Relaxed structures from a DFT study of these cases:
- HfCl4 adsorbed on a full inhibitor layer of benzotriazole (bound by benzotriazole + NH2* → C6H4N3* + NH3; 3.4 per nm²) on amorphous Si3N4 with 4.3 NH2 and 4.3 NH per nm²
- the reaction [C6H4N3]* + HfCl4 → Cl* + [C6H4N3]HfCl3 at a full inhibitor layer of benzotriazole (bound by benzotriazole + NH2* → C6H4N3* + NH3; 3.4 per nm²) on amorphous Si3N4 with 4.3 NH2 and 4.3 NH per nm²
- the reaction N-H* + HfCl4 → N-HfCl3* + HCl at a full inhibitor layer of benzotriazole (bound by benzotriazole + NH2* → C6H4N3* + NH3; 3.4 per nm²) on amorphous Si3N4 with 4.3 NH2 and 4.3 NH per nm²
- HfCl4 adsorbed on a full inhibitor layer of benzotriazole (bound by benzotriazole + NH2* → C6H4N3* + NH3; 3.4 per nm²), less one molecule per cell, on amorphous Si3N4 with 4.3 NH2 and 4.3 NH per nm²
- the reaction [C6H4N3]* + HfCl4 → Cl* + [C6H4N3]HfCl3 at a full inhibitor layer of benzotriazole (bound by benzotriazole + NH2* → C6H4N3* + NH3; 3.4 per nm²), less one molecule per cell, on amorphous Si3N4 with 4.3 NH2 and 4.3 NH per nm²
- the reaction N-H* + HfCl4 → N-HfCl3* + HCl at a full inhibitor layer of benzotriazole (bound by benzotriazole + NH2* → C6H4N3* + NH3; 3.4 per nm²), less one molecule per cell, on amorphous Si3N4 with 4.3 NH2 and 4.3 NH per nm²

They can include metastable forms and reference structures, such as a clean host or a free molecule. Learned potentials proposed many of the starting structures, and made any amorphous part.

A slab (C18H34N52Si31), relaxed in r2SCAN+rVV10 with the first 39 atoms held:
135
Lattice="10.7284 0 0 0.5929 10.8538 0 0 0 27.5" pbc="T T F"
H 2.188 4.547 6
H 5.754 2.33 6.18
H 10.494 4.261 6.169
H 3.997 7.335 6.398
H 6.981 8.052 6.417
H 3.483 2.948 6.589
H 6.258 10.457 6.727
H 5.228 4.859 6.786
Si 1.007 4.577 6.898
H 1.956 8.568 7.009
H 10.335 1.802 7.178
N 3.734 6.919 7.282
Si 5.192 1.868 7.478
N 3.711 2.662 7.536
N 8.811 6.255 7.483
H 2.967 10.382 7.474
N 5.474 0.144 7.553
H 8.732 0.884 7.605
H 11.187 8.916 7.608
N 0.959 6.191 7.706
Si 7.428 7.49 7.714
N 8.138 0.096 7.828
Si 4.791 5.75 7.882
Si 2.231 7.385 7.867
N 10.335 8.554 8.019
N 1.193 3.546 8.275
Si 10.277 6.88 8.401
N 3.258 10.443 8.433
Si 10.619 2.415 8.501
N 6.178 6.616 8.522
Si 6.697 0.455 8.707
N 6.376 2.136 8.839
Si 2.889 3.427 8.774
Si 9.291 9.658 8.783
Si 8.696 4.95 8.914
N 7.897 8.588 8.904
N 9.094 3.269 8.985
N 3.942 4.813 9.137
N 2.371 7.853 9.543
Si 2.263 0.797 9.615
N 0.541 1.141 9.566
Si 3.482 9.262 9.636
Si 7.499 3.024 9.846
N 9.805 5.956 9.785
N 7.272 4.737 9.888
N 3.079 2.265 9.999
N 4.977 8.636 10.023
Si 6.635 8.923 10.033
Si 6.42 6.193 10.212
N 7.099 10.533 10.341
N 9.643 10.524 10.316
Si 3.928 5.098 10.824
N 3.426 10.566 10.807
Si 10.527 0.258 10.899
Si 1.955 7.081 11.106
N 7.041 7.588 11.08
N 5.01 6.291 11.241
N 2.296 5.345 11.266
Si 10.032 5.749 11.447
N 7.796 2.445 11.459
Si 8.417 10.357 11.512
Si 3.678 2.447 11.618
N 4.641 3.799 11.603
Si 4.691 7.941 11.635
N 0.965 9.674 11.608
N 10.517 4.114 11.835
N 11.099 7.059 11.751
N 3.029 8.001 12.139
N 4.745 1.263 12.239
N 10.497 1.351 12.28
Si 9.419 2.758 12.31
Si 1.443 4.227 12.29
Si 4.384 10.703 12.257
Si 10.634 8.579 12.44
N 8.95 8.867 12.361
H 5.086 4.039 12.485
N 8.698 6.002 12.479
Si 7.957 7.501 12.475
Si 6.46 1.777 12.581
N 2.219 2.705 12.564
N 5.276 9.27 12.606
N 7.39 0.385 12.908
Si 2.132 9.358 12.855
Si 1.292 1.38 13.182
H 8.58 5.373 13.267
N 2.94 10.83 13.31
H 5.629 9.195 13.556
H 7.877 10.666 13.737
N 6.185 2.852 13.863
N 9.011 3.185 13.914
N 1.46 5.044 13.917
N 0.852 8.814 13.875
N 7.183 7.456 14.132
H 6.892 3.494 14.191
H 5.317 2.856 14.373
H 9.692 3.796 14.363
N 2.585 5.554 14.395
H 8.782 2.416 14.532
N 0.372 5.197 14.673
N 7.033 6.282 14.745
H 0.92 8.195 14.668
N 0.914 1.782 14.897
N 6.957 8.538 14.886
N 10.615 1.265 15.569
N 1.768 2.533 15.597
C 2.213 6.104 15.569
C 0.821 5.875 15.746
C 6.682 6.612 16
C 6.625 8.03 16.088
H 4.003 7.041 16.367
C 2.948 6.846 16.507
C 10.793 1.733 16.818
C 1.242 2.532 16.834
C 10.862 6.365 16.87
H 6.456 4.717 17.038
H 9.802 6.186 17.002
C 6.411 5.796 17.112
C 6.274 8.668 17.291
H 6.217 9.747 17.358
C 2.26 7.327 17.596
C 0.873 7.087 17.777
H 9.123 0.949 17.967
C 10.016 1.562 17.977
C 1.661 3.19 18.003
H 2.542 3.822 18.003
C 6.085 6.438 18.282
H 2.786 7.918 18.336
C 6.013 7.854 18.367
H 11.115 7.496 18.654
C 10.445 2.209 19.111
C 0.886 3.015 19.123
H 5.866 5.854 19.167
H 5.74 8.3 19.316
H 9.877 2.111 20.029
H 1.163 3.511 20.046

A slab (C18H34N52Si31), relaxed in r2SCAN+rVV10 with the first 39 atoms held:
135
Lattice="10.7284 0 0 0.5929 10.8538 0 0 0 27.5" pbc="T T F"
H 2.188 4.547 6
H 5.754 2.33 6.18
H 10.494 4.261 6.169
H 3.997 7.335 6.398
H 6.981 8.052 6.417
H 3.483 2.948 6.589
H 6.258 10.457 6.727
H 5.228 4.859 6.786
Si 1.007 4.577 6.898
H 1.956 8.568 7.009
H 10.335 1.802 7.178
N 3.734 6.919 7.282
Si 5.192 1.868 7.478
N 3.711 2.662 7.536
N 8.811 6.255 7.483
H 2.967 10.382 7.474
N 5.474 0.144 7.553
H 8.732 0.884 7.605
H 11.187 8.916 7.608
N 0.959 6.191 7.706
Si 7.428 7.49 7.714
N 8.138 0.096 7.828
Si 4.791 5.75 7.882
Si 2.231 7.385 7.867
N 10.335 8.554 8.019
N 1.193 3.546 8.275
Si 10.277 6.88 8.401
N 3.258 10.443 8.433
Si 10.619 2.415 8.501
N 6.178 6.616 8.522
Si 6.697 0.455 8.707
N 6.376 2.136 8.839
Si 2.889 3.427 8.774
Si 9.291 9.658 8.783
Si 8.696 4.95 8.914
N 7.897 8.588 8.904
N 9.094 3.269 8.985
N 3.942 4.813 9.137
N 2.371 7.853 9.543
Si 2.264 0.798 9.615
N 0.541 1.142 9.568
Si 3.482 9.262 9.636
Si 7.499 3.024 9.846
N 9.805 5.956 9.785
N 7.273 4.737 9.889
N 3.081 2.264 9.998
N 4.977 8.636 10.024
Si 6.635 8.923 10.033
Si 6.42 6.193 10.212
N 7.1 10.533 10.341
N 9.643 10.525 10.316
Si 3.928 5.098 10.824
N 3.426 10.566 10.807
Si 10.527 0.259 10.9
Si 1.955 7.08 11.105
N 7.042 7.587 11.079
N 5.01 6.292 11.241
N 2.296 5.345 11.265
Si 10.032 5.748 11.448
N 7.796 2.445 11.459
Si 8.417 10.357 11.511
Si 3.679 2.447 11.616
N 4.642 3.799 11.603
Si 4.689 7.941 11.636
N 0.965 9.674 11.609
N 10.517 4.114 11.835
N 11.099 7.059 11.752
N 3.028 8.002 12.139
N 4.745 1.263 12.24
N 10.496 1.351 12.283
Si 9.418 2.758 12.311
Si 1.444 4.226 12.288
Si 4.384 10.703 12.257
Si 10.634 8.579 12.44
N 8.95 8.867 12.36
H 5.087 4.038 12.485
N 8.7 6.003 12.481
Si 7.957 7.501 12.475
Si 6.46 1.776 12.583
N 2.219 2.705 12.559
N 5.275 9.27 12.607
N 7.39 0.384 12.908
Si 2.131 9.358 12.857
Si 1.293 1.381 13.182
H 8.574 5.37 13.263
N 2.939 10.83 13.31
H 5.635 9.197 13.555
H 7.879 10.666 13.738
N 6.186 2.849 13.865
N 9.009 3.186 13.914
N 1.464 5.042 13.916
N 0.851 8.813 13.876
N 7.18 7.458 14.129
H 6.895 3.489 14.194
H 5.316 2.858 14.374
H 9.693 3.797 14.359
N 2.587 5.565 14.384
H 8.794 2.414 14.534
N 0.382 5.178 14.683
N 7.018 6.284 14.739
H 0.921 8.188 14.665
N 0.933 1.794 14.899
N 6.972 8.541 14.887
N 10.625 1.316 15.586
N 1.825 2.513 15.586
C 2.22 6.106 15.564
C 0.833 5.856 15.755
C 6.677 6.615 15.996
C 6.641 8.034 16.09
H 4.004 7.067 16.346
C 2.955 6.854 16.498
C 0.109 1.78 16.831
C 1.316 2.534 16.83
C 10.881 6.326 16.891
H 6.435 4.721 17.032
H 9.825 6.131 17.035
C 6.404 5.8 17.109
C 6.308 8.673 17.296
H 6.267 9.753 17.367
C 2.273 7.314 17.6
C 0.892 7.051 17.796
H 9.152 1.07 18.004
C 10.07 1.644 18.002
C 1.778 3.175 17.992
H 2.684 3.77 17.979
C 6.096 6.444 18.282
H 2.799 7.907 18.338
C 6.045 7.86 18.373
H 0.41 7.444 18.683
C 10.54 2.274 19.128
C 1.013 3.033 19.123
H 5.876 5.861 19.168
H 5.79 8.307 19.326
H 1.323 3.517 20.041
H 9.98 2.201 20.053

A slab (C18Cl3H33HfN52Si31), relaxed in r2SCAN+rVV10 with the first 39 atoms held:
138
Lattice="10.7284 0 0 0.5929 10.8538 0 0 0 27.5" pbc="T T F"
H 2.188 4.547 6
H 5.754 2.33 6.18
H 10.494 4.261 6.169
H 3.997 7.335 6.398
H 6.981 8.052 6.417
H 3.483 2.948 6.589
H 6.258 10.457 6.727
H 5.228 4.859 6.786
Si 1.007 4.577 6.898
H 1.956 8.568 7.009
H 10.335 1.802 7.178
N 3.734 6.919 7.282
Si 5.192 1.868 7.478
N 3.711 2.662 7.536
N 8.811 6.255 7.483
H 2.967 10.382 7.474
N 5.474 0.144 7.553
H 8.732 0.884 7.605
H 11.187 8.916 7.608
N 0.959 6.191 7.706
Si 7.428 7.49 7.714
N 8.138 0.096 7.828
Si 4.791 5.75 7.882
Si 2.231 7.385 7.867
N 10.335 8.554 8.019
N 1.193 3.546 8.275
Si 10.277 6.88 8.401
N 3.258 10.443 8.433
Si 10.619 2.415 8.501
N 6.178 6.616 8.522
Si 6.697 0.455 8.707
N 6.376 2.136 8.839
Si 2.889 3.427 8.774
Si 9.291 9.658 8.783
Si 8.696 4.95 8.914
N 7.897 8.588 8.904
N 9.094 3.269 8.985
N 3.942 4.813 9.137
N 2.371 7.853 9.543
Si 2.262 0.796 9.615
N 0.538 1.147 9.574
Si 3.488 9.258 9.63
Si 7.513 3.02 9.828
N 9.804 5.954 9.781
N 7.272 4.729 9.89
N 3.057 2.279 10.013
N 4.986 8.639 10.037
Si 6.647 8.909 10.044
Si 6.412 6.184 10.209
N 7.094 10.529 10.348
N 9.627 10.562 10.333
Si 3.911 5.103 10.827
N 3.432 10.557 10.787
Si 10.532 0.263 10.908
Si 1.944 7.093 11.112
N 7.07 7.555 11.056
N 4.998 6.296 11.224
N 2.282 5.352 11.288
N 7.818 2.426 11.435
Si 10.027 5.763 11.438
Si 8.399 10.404 11.535
Si 3.632 2.463 11.637
Si 4.678 7.939 11.641
N 0.97 9.659 11.557
N 4.616 3.815 11.665
N 11.082 7.084 11.742
N 10.496 4.108 11.826
N 3.022 8.002 12.146
N 4.722 1.266 12.164
Si 4.393 10.695 12.227
N 10.515 1.347 12.321
Si 9.427 2.733 12.287
Si 1.413 4.247 12.33
Si 10.606 8.614 12.43
N 8.911 8.906 12.379
Si 6.383 1.849 12.514
N 8.708 6.012 12.503
Si 7.937 7.508 12.479
N 2.2 2.732 12.616
H 4.852 4.119 12.607
N 5.296 9.262 12.616
Si 2.124 9.37 12.835
N 7.284 0.429 12.963
Si 1.331 1.355 13.238
N 2.961 10.818 13.258
H 9.046 5.724 13.423
H 5.427 9.153 13.621
H 7.472 10.57 13.576
H 6.43 3.834 13.819
N 0.825 8.898 13.839
N 6.321 2.825 13.881
N 1.293 5.118 13.917
N 9.034 2.977 13.988
N 7.041 7.372 14.037
H 8.627 3.905 14.095
N 6.468 6.204 14.372
H 9.916 3.026 14.546
N 10.846 5.417 14.479
N 2.366 5.648 14.494
H 0.787 8.55 14.78
N 1.159 1.587 15.014
N 7.055 8.312 14.982
Hf 7.503 1.79 15.259
N 0.626 2.697 15.533
C 0.445 6.202 15.516
C 1.859 6.361 15.521
C 6.077 6.399 15.646
Cl 9.105 0.088 15.72
N 1.769 0.78 15.878
Cl 5.581 0.552 15.974
C 6.453 7.717 16.033
H 5.131 4.531 16.234
H 9.267 6.765 16.412
C 10.345 6.885 16.426
C 2.474 7.256 16.414
H 3.538 7.438 16.388
C 5.439 5.522 16.542
C 0.901 2.615 16.846
Cl 7.872 3.346 16.967
C 1.623 1.408 17.055
C 10.97 7.741 17.299
C 1.65 7.93 17.284
C 6.227 8.18 17.343
H 6.518 9.181 17.634
H 10.782 4.401 17.757
C 5.243 5.987 17.817
C 0.609 3.486 17.91
H 10.376 8.321 17.995
H 2.079 8.654 17.965
C 5.636 7.295 18.212
C 2.088 1.048 18.332
H 2.664 0.144 18.479
H 4.765 5.346 18.547
C 1.066 3.111 19.149
H 5.453 7.6 19.235
C 1.799 1.911 19.359
H 0.866 3.749 20.002
H 2.14 1.683 20.361

A slab (C18H34N52Si31), relaxed in r2SCAN+rVV10 with the first 39 atoms held:
135
Lattice="10.7284 0 0 0.5929 10.8538 0 0 0 27.5" pbc="T T F"
H 2.188 4.547 6
H 5.754 2.33 6.18
H 10.494 4.261 6.169
H 3.997 7.335 6.398
H 6.981 8.052 6.417
H 3.483 2.948 6.589
H 6.258 10.457 6.727
H 5.228 4.859 6.786
Si 1.007 4.577 6.898
H 1.956 8.568 7.009
H 10.335 1.802 7.178
N 3.734 6.919 7.282
Si 5.192 1.868 7.478
N 3.711 2.662 7.536
N 8.811 6.255 7.483
H 2.967 10.382 7.474
N 5.474 0.144 7.553
H 8.732 0.884 7.605
H 11.187 8.916 7.608
N 0.959 6.191 7.706
Si 7.428 7.49 7.714
N 8.138 0.096 7.828
Si 4.791 5.75 7.882
Si 2.231 7.385 7.867
N 10.335 8.554 8.019
N 1.193 3.546 8.275
Si 10.277 6.88 8.401
N 3.258 10.443 8.433
Si 10.619 2.415 8.501
N 6.178 6.616 8.522
Si 6.697 0.455 8.707
N 6.376 2.136 8.839
Si 2.889 3.427 8.774
Si 9.291 9.658 8.783
Si 8.696 4.95 8.914
N 7.897 8.588 8.904
N 9.094 3.269 8.985
N 3.942 4.813 9.137
N 2.371 7.853 9.543
Si 2.264 0.798 9.615
N 0.541 1.141 9.567
Si 3.482 9.263 9.636
Si 7.499 3.024 9.846
N 9.805 5.956 9.785
N 7.272 4.737 9.888
N 3.08 2.265 9.999
N 4.977 8.636 10.023
Si 6.635 8.923 10.033
Si 6.419 6.193 10.212
N 7.1 10.533 10.34
N 9.644 10.525 10.316
Si 3.928 5.098 10.824
N 3.426 10.566 10.807
Si 10.527 0.259 10.899
Si 1.955 7.08 11.106
N 7.042 7.588 11.079
N 5.01 6.291 11.241
N 2.296 5.345 11.265
Si 10.032 5.748 11.448
N 7.796 2.445 11.458
Si 8.418 10.357 11.511
Si 3.678 2.446 11.617
N 4.641 3.799 11.604
Si 4.69 7.941 11.635
N 0.965 9.674 11.61
N 10.517 4.114 11.836
N 11.099 7.058 11.752
N 3.028 8.001 12.139
N 4.745 1.262 12.239
N 10.496 1.35 12.281
Si 9.418 2.758 12.311
Si 1.444 4.226 12.29
Si 4.384 10.703 12.257
Si 10.634 8.578 12.44
N 8.951 8.867 12.359
H 5.085 4.042 12.485
N 8.697 6.002 12.481
Si 7.957 7.501 12.475
Si 6.459 1.776 12.582
N 2.219 2.704 12.563
N 5.275 9.27 12.606
N 7.39 0.384 12.907
Si 2.131 9.358 12.857
Si 1.292 1.379 13.183
H 8.582 5.375 13.27
N 2.939 10.829 13.311
H 5.641 9.199 13.552
H 7.882 10.668 13.739
N 6.186 2.848 13.866
N 9.009 3.184 13.915
N 1.464 5.042 13.917
N 0.851 8.812 13.876
N 7.187 7.464 14.134
H 6.895 3.485 14.196
H 5.312 2.863 14.366
H 9.69 3.799 14.361
N 2.592 5.553 14.39
H 8.794 2.412 14.534
N 0.381 5.191 14.679
H 0.922 8.19 14.667
N 7.039 6.296 14.757
N 0.917 1.784 14.898
N 6.961 8.553 14.878
N 10.611 1.279 15.568
N 1.78 2.523 15.599
C 2.226 6.098 15.568
C 0.835 5.865 15.753
C 6.691 6.638 16.01
C 6.634 8.056 16.086
H 4.02 7.035 16.359
C 2.966 6.837 16.505
C 10.793 1.745 16.818
C 1.253 2.527 16.835
C 10.884 6.345 16.885
H 9.825 6.162 17.025
H 6.468 4.753 17.067
C 6.424 5.833 17.131
C 6.288 8.706 17.284
H 6.233 9.785 17.343
C 2.283 7.311 17.601
C 0.899 7.065 17.791
H 9.108 0.987 17.961
C 10.011 1.584 17.975
C 1.679 3.178 18.006
H 2.568 3.798 18.009
C 6.102 6.486 18.296
H 2.813 7.9 18.34
C 6.032 7.902 18.369
H 0.418 7.467 18.674
C 10.448 2.223 19.111
C 0.901 3.012 19.125
H 5.889 5.911 19.189
H 5.767 8.357 19.316
H 9.878 2.13 20.028
H 1.184 3.502 20.049

A slab (C18Cl4H34HfN52Si31), relaxed in r2SCAN+rVV10 with the first 39 atoms held:
140
Lattice="10.7284 0 0 0.5929 10.8538 0 0 0 27.5" pbc="T T F"
H 2.188 4.547 6
H 5.754 2.33 6.18
H 10.494 4.261 6.169
H 3.997 7.335 6.398
H 6.981 8.052 6.417
H 3.483 2.948 6.589
H 6.258 10.457 6.727
H 5.228 4.859 6.786
Si 1.007 4.577 6.898
H 1.956 8.568 7.009
H 10.335 1.802 7.178
N 3.734 6.919 7.282
Si 5.192 1.868 7.478
N 3.711 2.662 7.536
N 8.811 6.255 7.483
H 2.967 10.382 7.474
N 5.474 0.144 7.553
H 8.732 0.884 7.605
H 11.187 8.916 7.608
N 0.959 6.191 7.706
Si 7.428 7.49 7.714
N 8.138 0.096 7.828
Si 4.791 5.75 7.882
Si 2.231 7.385 7.867
N 10.335 8.554 8.019
N 1.193 3.546 8.275
Si 10.277 6.88 8.401
N 3.258 10.443 8.433
Si 10.619 2.415 8.501
N 6.178 6.616 8.522
Si 6.697 0.455 8.707
N 6.376 2.136 8.839
Si 2.889 3.427 8.774
Si 9.291 9.658 8.783
Si 8.696 4.95 8.914
N 7.897 8.588 8.904
N 9.094 3.269 8.985
N 3.942 4.813 9.137
N 2.371 7.853 9.543
Si 2.258 0.791 9.615
N 0.533 1.125 9.559
Si 3.494 9.259 9.628
Si 7.497 3.032 9.842
N 9.811 5.96 9.791
N 7.271 4.743 9.88
N 3.061 2.265 10.004
N 4.982 8.626 10.02
Si 6.64 8.92 10.04
Si 6.424 6.2 10.218
N 7.097 10.534 10.337
N 9.644 10.486 10.329
Si 3.924 5.103 10.826
N 3.43 10.555 10.797
Si 10.515 0.258 10.899
Si 1.951 7.079 11.1
N 7.052 7.59 11.093
N 5.013 6.291 11.243
N 2.286 5.353 11.259
N 7.795 2.479 11.454
Si 10.024 5.762 11.459
Si 8.401 10.346 11.526
Si 3.663 2.447 11.622
N 4.617 3.801 11.608
Si 4.692 7.94 11.639
N 0.95 9.701 11.693
N 11.101 7.076 11.782
N 10.517 4.136 11.869
N 3.022 7.987 12.132
N 4.742 1.27 12.231
Si 4.404 10.695 12.241
N 10.484 1.369 12.252
Si 9.407 2.774 12.314
Si 1.445 4.247 12.307
N 8.937 8.87 12.41
H 5.067 4.027 12.495
N 8.693 6.002 12.483
Si 7.931 7.495 12.524
Si 10.613 8.588 12.456
Si 6.458 1.794 12.56
N 2.2 2.702 12.576
N 5.277 9.262 12.603
N 7.358 0.393 12.878
Si 2.179 9.334 12.871
Si 1.282 1.359 13.148
H 8.627 5.419 13.315
N 2.942 10.838 13.263
H 5.586 9.148 13.579
N 6.194 2.916 13.808
H 8.015 10.807 13.803
N 9.021 3.148 13.933
N 1.585 4.966 13.96
N 0.878 8.73 13.962
H 6.938 3.506 14.154
N 7.186 7.362 14.185
H 1.114 7.807 14.332
H 5.402 2.839 14.426
H 9.758 3.657 14.426
N 2.802 5.305 14.391
H 8.668 2.399 14.515
N 0.712 4.606 14.912
N 7.529 6.277 14.9
N 6.615 8.343 14.889
Cl 0.783 1.469 15.2
Cl 3.274 8.767 15.586
N 8.484 10.657 15.581
C 2.718 5.173 15.729
N 9.706 10.325 15.88
C 1.409 4.721 16.054
C 6.579 7.876 16.149
H 5.394 1.062 16.152
C 7.162 6.579 16.152
Hf 1.067 9.643 16.224
H 4.666 5.763 16.492
C 7.456 0.574 16.621
C 3.68 5.386 16.73
C 6.217 1.186 16.846
Cl 10.96 7.662 17.11
N 10.125 10.812 17.052
H 7.723 4.837 17.329
C 7.281 5.826 17.335
C 6.091 8.455 17.335
H 5.619 9.427 17.339
C 1.042 4.43 17.379
C 8.513 0.685 17.56
H 10.775 4.077 17.621
C 6.089 1.926 18.002
C 3.304 5.095 18.017
Cl 2.264 10.568 18.078
H 5.148 2.417 18.216
C 2.006 4.613 18.337
C 6.814 6.416 18.482
C 6.224 7.71 18.48
C 8.373 1.435 18.734
H 4.017 5.241 18.821
C 7.154 2.052 18.926
H 9.181 1.516 19.449
H 1.777 4.393 19.373
H 6.893 5.885 19.424
H 5.862 8.115 19.417
H 6.995 2.642 19.821

A slab (C12ClH30N49Si31), relaxed in r2SCAN+rVV10 with the first 39 atoms held:
123
Lattice="10.7284 0 0 0.5929 10.8538 0 0 0 27.5" pbc="T T F"
H 2.188 4.547 6
H 5.754 2.33 6.18
H 10.494 4.261 6.169
H 3.997 7.335 6.398
H 6.981 8.052 6.417
H 3.483 2.948 6.589
H 6.258 10.457 6.727
H 5.228 4.859 6.786
Si 1.007 4.577 6.898
H 1.956 8.568 7.009
H 10.335 1.802 7.178
N 3.734 6.919 7.282
Si 5.192 1.868 7.478
N 3.711 2.662 7.536
N 8.811 6.255 7.483
H 2.967 10.382 7.474
N 5.474 0.144 7.553
H 8.732 0.884 7.605
H 11.187 8.916 7.608
N 0.959 6.191 7.706
Si 7.428 7.49 7.714
N 8.138 0.096 7.828
Si 4.791 5.75 7.882
Si 2.231 7.385 7.867
N 10.335 8.554 8.019
N 1.193 3.546 8.275
Si 10.277 6.88 8.401
N 3.258 10.443 8.433
Si 10.619 2.415 8.501
N 6.178 6.616 8.522
Si 6.697 0.455 8.707
N 6.376 2.136 8.839
Si 2.889 3.427 8.774
Si 9.291 9.658 8.783
Si 8.696 4.95 8.914
N 7.897 8.588 8.904
N 9.094 3.269 8.985
N 3.942 4.813 9.137
N 2.371 7.853 9.543
Si 2.263 0.797 9.615
N 0.541 1.142 9.564
Si 3.482 9.262 9.635
Si 7.499 3.023 9.845
N 9.806 5.956 9.786
N 7.272 4.737 9.889
N 3.078 2.265 10
N 4.977 8.634 10.024
Si 6.634 8.921 10.033
Si 6.419 6.193 10.212
N 7.098 10.532 10.339
N 9.643 10.531 10.315
Si 3.926 5.098 10.824
N 3.428 10.565 10.804
Si 10.528 0.266 10.901
Si 1.954 7.081 11.107
N 7.043 7.585 11.076
N 5.009 6.291 11.242
N 2.295 5.345 11.271
Si 10.033 5.75 11.45
N 7.795 2.443 11.457
Si 8.416 10.361 11.509
Si 3.675 2.445 11.618
N 4.64 3.797 11.601
Si 4.686 7.941 11.636
N 0.967 9.676 11.6
N 10.518 4.115 11.841
N 11.099 7.062 11.755
N 3.025 8.001 12.143
N 4.745 1.263 12.238
N 10.501 1.358 12.28
Si 9.419 2.758 12.31
Si 1.444 4.222 12.296
Si 4.383 10.702 12.254
Si 10.632 8.586 12.433
N 8.949 8.87 12.355
H 5.082 4.044 12.482
N 8.698 6.003 12.48
Si 7.957 7.502 12.471
Si 6.457 1.777 12.575
N 2.224 2.704 12.572
N 5.278 9.269 12.604
N 7.387 0.386 12.909
Si 2.13 9.366 12.852
Si 1.291 1.383 13.223
H 8.588 5.373 13.267
N 2.946 10.829 13.306
H 5.616 9.192 13.559
H 7.841 10.651 13.723
N 6.189 2.846 13.867
N 8.991 3.202 13.905
N 1.461 5.03 13.93
N 0.842 8.837 13.871
N 7.179 7.466 14.124
H 6.862 3.543 14.151
H 5.303 2.882 14.343
H 9.695 3.766 14.377
N 2.59 5.541 14.406
H 8.673 2.463 14.518
N 0.362 5.249 14.652
N 6.984 6.293 14.727
H 0.905 8.229 14.673
N 6.992 8.55 14.886
Cl 0.843 1.794 15.192
C 2.205 6.164 15.539
C 0.804 5.972 15.697
C 6.643 6.626 15.984
C 6.64 8.045 16.084
H 3.992 7.127 16.311
C 2.932 6.957 16.441
C 10.83 6.548 16.77
H 9.762 6.406 16.884
H 6.342 4.734 17.009
C 6.34 5.814 17.09
C 6.314 8.687 17.291
H 6.301 9.766 17.368
C 2.229 7.522 17.478
C 0.834 7.318 17.643
H 2.749 8.154 18.187
C 6.036 6.458 18.264
C 6.02 7.875 18.361
H 11.063 7.797 18.476
H 5.791 5.877 19.144
H 5.768 8.324 19.314
